Relaxed crystal structures

ZnSnO3 (R3c), relaxed in r2SCANh:
{"group": "R3c", "cell": {"a": 5.251, "c": 13.985}, "sites": [["Zn", "6a", 0, 0, 0], ["Sn", "6a", 0, 0, 0.2175], ["O", "18b", 0.0363, 0.3565, 0.2874]]}

Zn16Sn15TeO48 (R3), relaxed in r2SCANh:
{"group": "R3", "cell": {"a": 10.535, "c": 27.989}, "sites": [["Te", "3a", 0, 0, 0.1081], ["Sn", "3a", 0, 0, 0.3588], ["Sn", "3a", 0, 0, 0.6089], ["Sn", "3a", 0, 0, 0.8587], ["Sn", "9b", 0.501, -0.0001, 0.1088], ["Sn", "9b", 0.4986, -0.0014, 0.3584], ["Sn", "9b", 0.5004, 0.0013, 0.6087], ["Sn", "9b", 0.4997, 0.0027, 0.8591], ["Zn", "3a", 0, 0, -0.0035], ["Zn", "3a", 0, 0, 0.2498], ["Zn", "3a", 0, 0, 0.4996], ["Zn", "3a", 0, 0, 0.7502], ["Zn", "9b", 0.4999, -0.0005, 0], ["Zn", "9b", 0.5015, 0.0004, 0.2498], ["Zn", "9b", 0.4997, -0.0029, 0.5001], ["Zn", "9b", 0.499, 0.0032, 0.7509], ["O", "9b", 0.0191, 0.1953, 0.1427], ["O", "9b", 0.52, 0.178, 0.1439], ["O", "9b", 0.0191, 0.6791, 0.1439], ["O", "9b", 0.5136, 0.6747, 0.1439], ["O", "9b", 0.0174, 0.1771, 0.644], ["O", "9b", 0.5187, 0.1791, 0.6436], ["O", "9b", 0.0184, 0.6782, 0.6436], ["O", "9b", 0.5181, 0.6775, 0.644], ["O", "9b", 0.1547, 0.1492, 0.0601], ["O", "9b", 0.6567, 0.1489, 0.0608], ["O", "9b", 0.1552, 0.6494, 0.0602], ["O", "9b", 0.6529, 0.6462, 0.0597], ["O", "9b", 0.1552, 0.1485, 0.5609], ["O", "9b", 0.6552, 0.1489, 0.5596], ["O", "9b", 0.155, 0.6474, 0.5606], ["O", "9b", 0.6561, 0.6505, 0.5617]]}

Zn15Sn16GeO48 (R3), relaxed in r2SCANh:
{"group": "R3", "cell": {"a": 10.542, "c": 27.989}, "sites": [["Ge", "3a", 0, 0, -0.0028], ["Sn", "3a", 0, 0, 0.1087], ["Sn", "3a", 0, 0, 0.3592], ["Sn", "3a", 0, 0, 0.6085], ["Sn", "3a", 0, 0, 0.8594], ["Sn", "9b", 0.4998, -0.0004, 0.1091], ["Sn", "9b", 0.4969, -0.0058, 0.3591], ["Sn", "9b", 0.5029, 0.0044, 0.6081], ["Sn", "9b", 0.5016, 0.0009, 0.8584], ["Zn", "3a", 0, 0, 0.2501], ["Zn", "3a", 0, 0, 0.4997], ["Zn", "3a", 0, 0, 0.7512], ["Zn", "9b", 0.4994, -0.001, -0.0003], ["Zn", "9b", 0.4976, 0.0006, 0.25], ["Zn", "9b", 0.4985, 0.0008, 0.4993], ["Zn", "9b", 0.4996, -0.0004, 0.7496], ["O", "9b", 0.2017, 0.0139, -0.0242], ["O", "9b", 0.6847, 0.0104, -0.0222], ["O", "9b", 0.1859, 0.5139, -0.023], ["O", "9b", 0.6819, 0.5071, -0.0222], ["O", "9b", 0.1844, 0.0121, 0.477], ["O", "9b", 0.6831, 0.0101, 0.4775], ["O", "9b", 0.1852, 0.5113, 0.4777], ["O", "9b", 0.6866, 0.5123, 0.4765], ["O", "9b", 0.159, 0.1491, 0.0609], ["O", "9b", 0.6542, 0.1491, 0.0612], ["O", "9b", 0.1552, 0.6488, 0.0607], ["O", "9b", 0.6546, 0.6478, 0.0609], ["O", "9b", 0.155, 0.1499, 0.5604], ["O", "9b", 0.656, 0.1497, 0.5601], ["O", "9b", 0.1563, 0.6486, 0.5617], ["O", "9b", 0.6554, 0.6464, 0.5592]]}

PbZn15Sn16O48 (R3), relaxed in r2SCANh:
{"group": "R3", "cell": {"a": 10.58, "c": 27.988}, "sites": [["Pb", "3a", 0, 0, -0.0123], ["Sn", "3a", 0, 0, 0.1073], ["Sn", "3a", 0, 0, 0.3597], ["Sn", "3a", 0, 0, 0.6085], ["Sn", "3a", 0, 0, 0.8593], ["Sn", "9b", 0.4997, -0.001, 0.1096], ["Sn", "9b", 0.4941, -0.0101, 0.3595], ["Sn", "9b", 0.5054, 0.0092, 0.6078], ["Sn", "9b", 0.5035, 0.0016, 0.858], ["Zn", "3a", 0, 0, 0.2501], ["Zn", "3a", 0, 0, 0.4997], ["Zn", "3a", 0, 0, 0.7512], ["Zn", "9b", 0.4993, -0.0014, -0.0005], ["Zn", "9b", 0.4947, 0.0006, 0.2498], ["Zn", "9b", 0.4969, 0.0035, 0.4982], ["Zn", "9b", 0.4985, -0.0022, 0.7487], ["O", "9b", 0.2226, 0.0154, -0.0249], ["O", "9b", 0.6848, 0.0091, -0.0216], ["O", "9b", 0.1868, 0.517, -0.0231], ["O", "9b", 0.6781, 0.5008, -0.0207], ["O", "9b", 0.1837, 0.0123, 0.4773], ["O", "9b", 0.6801, 0.0074, 0.4786], ["O", "9b", 0.1849, 0.5108, 0.4785], ["O", "9b", 0.6898, 0.5132, 0.4755], ["O", "9b", 0.1622, 0.1494, 0.0609], ["O", "9b", 0.6543, 0.1494, 0.0624], ["O", "9b", 0.1556, 0.6498, 0.0612], ["O", "9b", 0.6536, 0.6465, 0.0617], ["O", "9b", 0.1551, 0.1514, 0.5608], ["O", "9b", 0.6565, 0.1506, 0.5597], ["O", "9b", 0.1605, 0.6496, 0.5645], ["O", "9b", 0.6553, 0.6436, 0.5578]]}

Zn16PdSn15O48 (R3), relaxed in r2SCANh:
{"group": "R3", "cell": {"a": 10.491, "c": 27.897}, "sites": [["Pd", "3a", 0, 0, 0.1058], ["Sn", "3a", 0, 0, 0.359], ["Sn", "3a", 0, 0, 0.6086], ["Sn", "3a", 0, 0, 0.8588], ["Sn", "9b", 0.5002, -0.0002, 0.1087], ["Sn", "9b", 0.4987, -0.0001, 0.3588], ["Sn", "9b", 0.4999, -0.0003, 0.6087], ["Sn", "9b", 0.5, -0.0019, 0.8585], ["Zn", "3a", 0, 0, 0.0007], ["Zn", "3a", 0, 0, 0.2498], ["Zn", "3a", 0, 0, 0.5001], ["Zn", "3a", 0, 0, 0.7502], ["Zn", "9b", 0.5003, -0.0004, 0], ["Zn", "9b", 0.499, -0.0002, 0.2495], ["Zn", "9b", 0.5006, 0.0033, 0.4987], ["Zn", "9b", 0.4977, -0.003, 0.7509], ["O", "9b", 0.0186, 0.1751, 0.1421], ["O", "9b", 0.5175, 0.1783, 0.1436], ["O", "9b", 0.0173, 0.6775, 0.1438], ["O", "9b", 0.5195, 0.679, 0.1438], ["O", "9b", 0.0178, 0.1785, 0.6434], ["O", "9b", 0.5181, 0.1783, 0.6436], ["O", "9b", 0.0189, 0.6776, 0.6445], ["O", "9b", 0.5183, 0.6783, 0.6437], ["O", "9b", 0.1525, 0.1462, 0.0607], ["O", "9b", 0.6559, 0.1488, 0.0604], ["O", "9b", 0.1555, 0.6502, 0.0607], ["O", "9b", 0.6538, 0.6478, 0.0601], ["O", "9b", 0.1557, 0.1488, 0.5602], ["O", "9b", 0.6545, 0.1484, 0.5605], ["O", "9b", 0.1556, 0.6494, 0.5606], ["O", "9b", 0.6547, 0.6473, 0.5597]]}

Zn16Sn16O47S (P1), relaxed in r2SCANh:
{"group": "P1", "cell": {"a": 11.201, "b": 11.219, "c": 11.123, "alpha": 56.54, "beta": 56.41, "gamma": 56.01}, "sites": [["S", "1a", 0.1428, 0.3188, 0.9577], ["Zn", "1a", -0.0039, -0.0022, -0.0046], ["Zn", "1a", 0.4951, 0.0016, 0.001], ["Zn", "1a", 0.9682, 0.5319, 0.0078], ["Zn", "1a", -0.0003, -0.0037, 0.5026], ["Zn", "1a", 0.4989, 0.4973, 0.0008], ["Zn", "1a", 0.5005, -0.0017, 0.5012], ["Zn", "1a", 0.0008, 0.4971, 0.5018], ["Zn", "1a", 0.5046, 0.5013, 0.4914], ["Zn", "1a", 0.2485, 0.2515, 0.2459], ["Zn", "1a", 0.7451, 0.2485, 0.2531], ["Zn", "1a", 0.2553, 0.7402, 0.2547], ["Zn", "1a", 0.2412, 0.239, 0.7488], ["Zn", "1a", 0.749, 0.7496, 0.2491], ["Zn", "1a", 0.7561, 0.2502, 0.7496], ["Zn", "1a", 0.2483, 0.7523, 0.7469], ["Zn", "1a", 0.7504, 0.7501, 0.7496], ["Sn", "1a", 0.1011, 0.0867, 0.125], ["Sn", "1a", 0.6095, 0.1084, 0.1091], ["Sn", "1a", 0.1113, 0.6079, 0.1084], ["Sn", "1a", 0.1113, 0.1093, 0.6042], ["Sn", "1a", 0.606, 0.6105, 0.1071], ["Sn", "1a", 0.6073, 0.1094, 0.6093], ["Sn", "1a", 0.1114, 0.6075, 0.6087], ["Sn", "1a", 0.6112, 0.6098, 0.6062], ["Sn", "1a", 0.3596, 0.3565, 0.3586], ["Sn", "1a", 0.8587, 0.3562, 0.3599], ["Sn", "1a", 0.3593, 0.8588, 0.3582], ["Sn", "1a", 0.3731, 0.3657, 0.8481], ["Sn", "1a", 0.8569, 0.8547, 0.3615], ["Sn", "1a", 0.8587, 0.3578, 0.8601], ["Sn", "1a", 0.3598, 0.8547, 0.8582], ["Sn", "1a", 0.8554, 0.867, 0.8538], ["O", "1a", 0.1648, 0.3016, 0.4638], ["O", "1a", 0.6618, 0.3024, 0.4649], ["O", "1a", 0.1633, 0.8029, 0.4656], ["O", "1a", 0.6622, 0.8031, 0.465], ["O", "1a", 0.663, 0.3031, 0.9657], ["O", "1a", 0.1612, 0.8027, 0.9656], ["O", "1a", 0.6617, 0.8045, 0.9662], ["O", "1a", 0.3046, 0.4641, 0.163], ["O", "1a", 0.7938, 0.4681, 0.1693], ["O", "1a", 0.3038, 0.9607, 0.1636], ["O", "1a", 0.8045, 0.9604, 0.1626], ["O", "1a", 0.3103, 0.4793, 0.653], ["O", "1a", 0.804, 0.4659, 0.6621], ["O", "1a", 0.3043, 0.9655, 0.6607], ["O", "1a", 0.8022, 0.9693, 0.6601], ["O", "1a", 0.4688, 0.1601, 0.3048], ["O", "1a", 0.9593, 0.1565, 0.3108], ["O", "1a", 0.4643, 0.6641, 0.3013], ["O", "1a", 0.9653, 0.6591, 0.3048], ["O", "1a", 0.4748, 0.1629, 0.8022], ["O", "1a", 0.9679, 0.1635, 0.7997], ["O", "1a", 0.4723, 0.6603, 0.803], ["O", "1a", 0.9621, 0.6723, 0.7974], ["O", "1a", 0.2173, 0.0555, 0.4075], ["O", "1a", 0.7136, 0.0514, 0.4135], ["O", "1a", 0.218, 0.55, 0.4135], ["O", "1a", 0.7153, 0.5544, 0.4096], ["O", "1a", 0.2127, 0.0443, 0.916], ["O", "1a", 0.7204, 0.0565, 0.9105], ["O", "1a", 0.2285, 0.5577, 0.9088], ["O", "1a", 0.721, 0.5526, 0.9121], ["O", "1a", 0.0501, 0.4148, 0.2192], ["O", "1a", 0.5518, 0.4126, 0.2157], ["O", "1a", 0.0552, 0.8969, 0.2244], ["O", "1a", 0.5533, 0.9132, 0.2129], ["O", "1a", 0.0513, 0.4146, 0.7057], ["O", "1a", 0.5639, 0.413, 0.7097], ["O", "1a", 0.0528, 0.9155, 0.7125], ["O", "1a", 0.5522, 0.9125, 0.7173], ["O", "1a", 0.416, 0.2179, 0.0515], ["O", "1a", 0.9055, 0.204, 0.0597], ["O", "1a", 0.4118, 0.7129, 0.0539], ["O", "1a", 0.913, 0.7168, 0.0493], ["O", "1a", 0.4096, 0.2157, 0.5564], ["O", "1a", 0.9136, 0.2162, 0.5523], ["O", "1a", 0.4141, 0.7207, 0.5516], ["O", "1a", 0.9126, 0.7161, 0.554]]}

Zn16Sn15O45(SeO3) (R3), relaxed in r2SCANh:
{"group": "R3", "cell": {"a": 10.514, "c": 27.951}, "sites": [["Se", "3a", 0, 0, 0.101], ["Sn", "3a", 0, 0, 0.3592], ["Sn", "3a", 0, 0, 0.6087], ["Sn", "3a", 0, 0, 0.8586], ["Sn", "9b", 0.5012, -0.0004, 0.1088], ["Sn", "9b", 0.4972, -0.0011, 0.3583], ["Sn", "9b", 0.5008, 0.0019, 0.6083], ["Sn", "9b", 0.4985, -0.0003, 0.8585], ["Zn", "3a", 0, 0, -0.0078], ["Zn", "3a", 0, 0, 0.2493], ["Zn", "3a", 0, 0, 0.4999], ["Zn", "3a", 0, 0, 0.7505], ["Zn", "9b", 0.5008, -0.0008, -0.0001], ["Zn", "9b", 0.5004, -0.0006, 0.2488], ["Zn", "9b", 0.5002, 0.0028, 0.498], ["Zn", "9b", 0.4961, -0.0007, 0.7525], ["O", "9b", 0.022, 0.1917, 0.1415], ["O", "9b", 0.519, 0.1781, 0.1437], ["O", "9b", 0.0174, 0.6778, 0.144], ["O", "9b", 0.5141, 0.6745, 0.1442], ["O", "9b", 0.0169, 0.1772, 0.6438], ["O", "9b", 0.5184, 0.1792, 0.6437], ["O", "9b", 0.02, 0.6773, 0.6448], ["O", "9b", 0.5183, 0.6765, 0.6443], ["O", "9b", 0.148, 0.1411, 0.0612], ["O", "9b", 0.6584, 0.1491, 0.0609], ["O", "9b", 0.1557, 0.6521, 0.0606], ["O", "9b", 0.6519, 0.6457, 0.0595], ["O", "9b", 0.1567, 0.1485, 0.5609], ["O", "9b", 0.6549, 0.1487, 0.56], ["O", "9b", 0.1569, 0.649, 0.5614], ["O", "9b", 0.6555, 0.6495, 0.5612]]}

Zn16Sn15TeO48 (P1), relaxed in r2SCANh:
{"group": "P1", "cell": {"a": 9.302, "b": 9.299, "c": 11.135, "alpha": 86.39, "beta": 70.7, "gamma": 97.06}, "sites": [["Te", "1a", 0.1091, 0.1633, 0.1886], ["Sn", "1a", 0.6084, 0.4114, 0.3157], ["Sn", "1a", 0.1094, 0.6629, 0.4399], ["Sn", "1a", 0.6086, 0.9136, 0.5659], ["Sn", "1a", 0.1083, 0.1636, 0.6891], ["Sn", "1a", 0.6085, 0.4136, 0.8156], ["Sn", "1a", 0.1099, 0.6632, 0.94], ["Sn", "1a", 0.6087, 0.9127, 0.0663], ["Sn", "1a", 0.3582, 0.5384, 0.6278], ["Sn", "1a", 0.8587, 0.7872, 0.753], ["Sn", "1a", 0.3596, 0.0372, 0.877], ["Sn", "1a", 0.86, 0.2887, 0.0009], ["Sn", "1a", 0.3597, 0.5417, 0.1266], ["Sn", "1a", 0.8576, 0.7873, 0.2528], ["Sn", "1a", 0.3627, 0.0364, 0.3776], ["Sn", "1a", 0.855, 0.2875, 0.5066], ["Zn", "1a", 0.9965, 0.9938, 0.9931], ["Zn", "1a", 0.5039, 0.2512, 0.1224], ["Zn", "1a", -0.0024, 0.5016, 0.2513], ["Zn", "1a", 0.5011, 0.7462, 0.3759], ["Zn", "1a", -0.0003, -0.0028, 0.5008], ["Zn", "1a", 0.4953, 0.2505, 0.6257], ["Zn", "1a", 0.0003, 0.4996, 0.749], ["Zn", "1a", 0.5025, 0.7519, 0.8732], ["Zn", "1a", 0.2499, 0.3747, 0.4365], ["Zn", "1a", 0.75, 0.626, 0.562], ["Zn", "1a", 0.2488, 0.8745, 0.6866], ["Zn", "1a", 0.7476, 0.1236, 0.8137], ["Zn", "1a", 0.2513, 0.3802, 0.937], ["Zn", "1a", 0.7506, 0.6229, 0.062], ["Zn", "1a", 0.2547, 0.8767, 0.188], ["Zn", "1a", 0.7503, 0.124, 0.3172], ["O", "1a", 0.1621, 0.4002, 0.1462], ["O", "1a", 0.6628, 0.6325, 0.2822], ["O", "1a", 0.1627, 0.8844, 0.4083], ["O", "1a", 0.6549, 0.135, 0.5395], ["O", "1a", 0.1621, 0.3847, 0.657], ["O", "1a", 0.6623, 0.6346, 0.7833], ["O", "1a", 0.1626, 0.885, 0.9075], ["O", "1a", 0.6656, 0.134, 0.0316], ["O", "1a", 0.3219, 0.1051, 0.2144], ["O", "1a", 0.8031, 0.3683, 0.3472], ["O", "1a", 0.3034, 0.616, 0.4705], ["O", "1a", 0.8023, 0.8653, 0.5969], ["O", "1a", 0.3014, 0.1174, 0.722], ["O", "1a", 0.8036, 0.369, 0.8459], ["O", "1a", 0.3073, 0.622, 0.9668], ["O", "1a", 0.8042, 0.8683, 0.0962], ["O", "1a", 0.9443, 0.1356, 0.3881], ["O", "1a", 0.4641, 0.3951, 0.5008], ["O", "1a", 0.9662, 0.6445, 0.6257], ["O", "1a", 0.4655, 0.895, 0.7509], ["O", "1a", 0.9683, 0.1457, 0.8762], ["O", "1a", 0.4656, 0.3958, 0.0008], ["O", "1a", 0.9653, 0.6461, 0.1252], ["O", "1a", 0.4706, 0.89, 0.2527], ["O", "1a", 0.2152, 0.1626, 0.9932], ["O", "1a", 0.716, 0.4096, 0.1176], ["O", "1a", 0.2179, 0.6648, 0.243], ["O", "1a", 0.7147, 0.9093, 0.3686], ["O", "1a", 0.2149, 0.1604, 0.4906], ["O", "1a", 0.7148, 0.4133, 0.6187], ["O", "1a", 0.215, 0.6618, 0.7421], ["O", "1a", 0.7168, 0.911, 0.8684], ["O", "1a", 0.0547, 0.9393, 0.1831], ["O", "1a", 0.5572, 0.188, 0.313], ["O", "1a", 0.053, 0.4374, 0.4333], ["O", "1a", 0.5531, 0.6886, 0.56], ["O", "1a", 0.0529, 0.939, 0.685], ["O", "1a", 0.5523, 0.1892, 0.813], ["O", "1a", 0.0538, 0.4397, 0.9324], ["O", "1a", 0.5559, 0.6887, 0.0597], ["O", "1a", 0.9136, 0.1718, 0.1398], ["O", "1a", 0.4113, 0.4194, 0.2627], ["O", "1a", 0.9126, 0.6721, 0.3889], ["O", "1a", 0.4114, 0.9207, 0.5159], ["O", "1a", 0.9102, 0.1736, 0.6436], ["O", "1a", 0.4116, 0.4209, 0.764], ["O", "1a", 0.9127, 0.6732, 0.89], ["O", "1a", 0.4136, 0.9206, 0.0129]]}
